Relaxed crystal structures

RbHoSe2 (R-3m), relaxed in PBE:
{"group": "R-3m", "cell": {"a": 4.221, "c": 23.97}, "sites": [["Rb", "3a", 0, 0, 0], ["Ho", "3b", 0, 0, 0.5], ["Se", "6c", 0, 0, 0.2315]]}

CsHoSe2 (P63/mmc), relaxed in PBE:
{"group": "P6_3/mmc", "cell": {"a": 4.243, "c": 16.706}, "sites": [["Cs", "2c", "1/3", "2/3", 0.25], ["Ho", "2a", 0, 0, 0], ["Se", "4f", "2/3", "1/3", 0.0925]]}

CsHoTe2 (R-3m), relaxed in PBE:
{"group": "R-3m", "cell": {"a": 4.537, "c": 26.736}, "sites": [["Cs", "3a", 0, 0, 0], ["Ho", "3b", 0, 0, 0.5], ["Te", "6c", 0, 0, 0.2296]]}

Cs5HoTe4 (Pmmn), relaxed in PBE:
{"group": "Pmmn", "origin": 2, "cell": {"a": 11.424, "b": 11.824, "c": 9.036}, "sites": [["Cs", "8g", 0.5116, 0.5571, 0.2617], ["Cs", "2b", 0.25, 0.75, 0.8395], ["Ho", "2a", 0.25, 0.25, 0.2129], ["Te", "4f", 0.4672, 0.25, 0.3915], ["Te", "4e", 0.25, 0.4597, 0.0341]]}

Cs3HoTe3 (C2/m), relaxed in PBE:
{"group": "C2/m", "cell": {"a": 10.473, "b": 16.029, "c": 9.343, "beta": 101.62}, "sites": [["Cs", "4g", 0, 0.248, 0], ["Cs", "4h", 0, 0.1783, 0.5], ["Cs", "4i", 0.6131, 0, 0.3623], ["Ho", "4i", 0.172, 0, 0.1433], ["Te", "4i", 0.8982, 0, 0.1826], ["Te", "8j", 0.3035, 0.1473, 0.2758]]}

Cs5HoTe4 (I41/amd), relaxed in PBE:
{"group": "I4_1/amd", "origin": 1, "cell": {"a": 12.331, "c": 16.104}, "sites": [["Cs", "16g", 0.2501, 0.2501, 0], ["Cs", "4b", 0, 0, 0.5], ["Ho", "4a", 0, 0, 0], ["Te", "16h", 0, 0.1934, 0.886]]}

Na5HoTe4 (I41/amd), relaxed in PBE:
{"group": "I4_1/amd", "origin": 1, "cell": {"a": 10.353, "c": 13.887}, "sites": [["Na", "16g", 0.2543, 0.2543, 0], ["Na", "4b", 0, 0, 0.5], ["Ho", "4a", 0, 0, 0], ["Te", "16h", 0, 0.2373, 0.8813]]}

Na5HoTe4 (Pmmn), relaxed in PBE:
{"group": "Pmmn", "origin": 2, "cell": {"a": 10.021, "b": 10.2, "c": 7.489}, "sites": [["Na", "8g", 0.5084, 0.5421, 0.2538], ["Na", "2b", 0.25, 0.75, 0.7961], ["Ho", "2a", 0.25, 0.25, 0.2254], ["Te", "4f", 0.4946, 0.25, 0.4395], ["Te", "4e", 0.25, 0.491, 0.0149]]}

Cs5HoTe4 (P-4m2), relaxed in PBE:
{"group": "P-4m2", "cell": {"a": 11.708, "c": 8.897}, "sites": [["Cs", "4h", 0.2904, 0.2904, 0], ["Cs", "4i", 0.2122, 0.2122, 0.5], ["Cs", "2g", 0, 0.5, 0.1061], ["Ho", "1a", 0, 0, 0], ["Ho", "1c", 0.5, 0.5, 0.5], ["Te", "4j", 0.2204, 0, 0.1648], ["Te", "4k", 0.2859, 0.5, 0.3223]]}

TlHoTe2 (R-3m), relaxed in PBE:
{"group": "R-3m", "cell": {"a": 4.438, "c": 24.596}, "sites": [["Tl", "3a", 0, 0, 0], ["Ho", "3b", 0, 0, 0.5], ["Te", "6c", 0, 0, 0.2372]]}

CsHoTe2 (I-42d), relaxed in PBE:
{"group": "I-42d", "cell": {"a": 8.606, "c": 11.206}, "sites": [["Cs", "4b", 0, 0, 0.5], ["Ho", "4a", 0, 0, 0], ["Te", "8d", 0.1634, 0.25, 0.125]]}

AgBaHoTe3 (Cmcm), relaxed in PBE:
{"group": "Cmcm", "cell": {"a": 4.518, "b": 15.138, "c": 11.472}, "sites": [["Ba", "4c", 0, 0.7566, 0.25], ["Ho", "4a", 0, 0, 0], ["Ag", "4c", 0, 0.4692, 0.25], ["Te", "8f", 0, 0.3623, 0.0505], ["Te", "4c", 0, 0.0806, 0.25]]}
